Relaxed structures: CaI2 on Sb2Te3

In the stack, the two sheets are strained by up to about 3% to share a cell.

The stack (Ca12I24Sb26Te39), relaxed in r2SCAN+rVV10:
101
Lattice="15.4472 0 0 -7.7236 13.3776 0 0 0 28.7276" pbc="T T F"
Te 0 -0.001 7.013
Te 11.288 1.026 7.013
Te 7.128 2.058 7.012
Te 2.969 3.089 7.013
Te -1.187 4.116 7.013
Te 10.102 5.146 7.012
Te 5.941 6.177 7.012
Te 1.782 7.204 7.013
Te -2.375 8.233 7.012
Te 8.914 9.263 7.013
Te 4.753 10.29 7.013
Te 0.593 11.318 7.012
Te -3.566 12.348 7.013
Sb 8.913 0.346 8.707
Sb 4.758 1.372 8.706
Sb 0.595 2.403 8.703
Sb 11.88 3.433 8.707
Sb 7.723 4.458 8.71
Sb 3.566 5.486 8.705
Sb -0.595 6.518 8.703
Sb 10.692 7.544 8.705
Sb 6.533 8.572 8.704
Sb 2.376 9.605 8.703
Sb -1.78 10.633 8.703
Sb -5.941 11.662 8.702
Sb 5.345 12.694 8.704
Te 2.375 0.688 10.695
Te 13.663 1.711 10.692
Te 9.505 2.743 10.685
Te 5.349 3.776 10.686
Te 1.189 4.801 10.691
Te -2.97 5.826 10.688
Te 8.322 6.86 10.688
Te 4.163 7.892 10.689
Te -0.002 8.919 10.691
Te -4.159 9.948 10.694
Te 7.131 10.976 10.696
Te 2.968 12.005 10.691
Te -1.193 13.038 10.687
Sb 11.293 1.03 12.681
Sb 7.129 2.056 12.686
Sb 2.969 3.081 12.675
Sb -1.189 4.113 12.67
Sb 10.099 5.148 12.683
Sb 5.94 6.175 12.679
Sb 1.783 7.202 12.659
Sb -2.38 8.236 12.665
Sb 8.909 9.266 12.679
Sb 4.758 10.292 12.673
Sb 0.596 11.321 12.668
Sb -3.568 12.349 12.677
Sb -7.723 13.376 12.681
Te -0.584 6.508 14.34
Te 2.364 9.617 14.346
Te 8.9 0.345 14.376
Te 4.755 1.373 14.381
Te 0.611 2.404 14.373
Te 11.89 3.423 14.377
Te 7.726 4.461 14.385
Te 3.577 5.502 14.358
Te 10.694 7.53 14.372
Te 6.532 8.585 14.376
Te -1.796 10.62 14.357
Te -5.943 11.656 14.384
Te 5.341 12.699 14.38
I 2.883 0.173 18.149
I 6.749 2.398 18.149
I 6.752 11.313 18.149
I 10.619 0.169 18.157
I -0.99 2.4 18.16
I 2.872 4.616 18.178
I 10.601 4.638 18.155
I 6.746 6.849 18.156
I -0.986 6.868 18.202
I -4.838 9.102 18.161
I 2.895 9.076 18.194
I -0.962 11.329 18.18
Ca 0.31 0.169 19.949
Ca 8.036 0.174 19.954
Ca 4.174 2.396 19.952
Ca 11.894 2.401 19.951
Ca 0.308 4.625 19.959
Ca 8.033 4.628 19.95
Ca -3.558 6.86 19.957
Ca 4.175 6.854 19.959
Ca 0.311 9.091 19.964
Ca 8.033 9.088 19.95
Ca -3.553 11.32 19.953
Ca 4.176 11.321 19.954
I 5.457 0.171 21.74
I 13.183 0.17 21.74
I 1.597 2.397 21.741
I 9.321 2.399 21.74
I -2.266 4.629 21.741
I 5.46 4.628 21.74
I 1.596 6.858 21.742
I 9.319 6.86 21.74
I -2.266 9.09 21.741
I 5.461 9.088 21.741
I -6.127 11.319 21.74
I 1.599 11.32 21.741
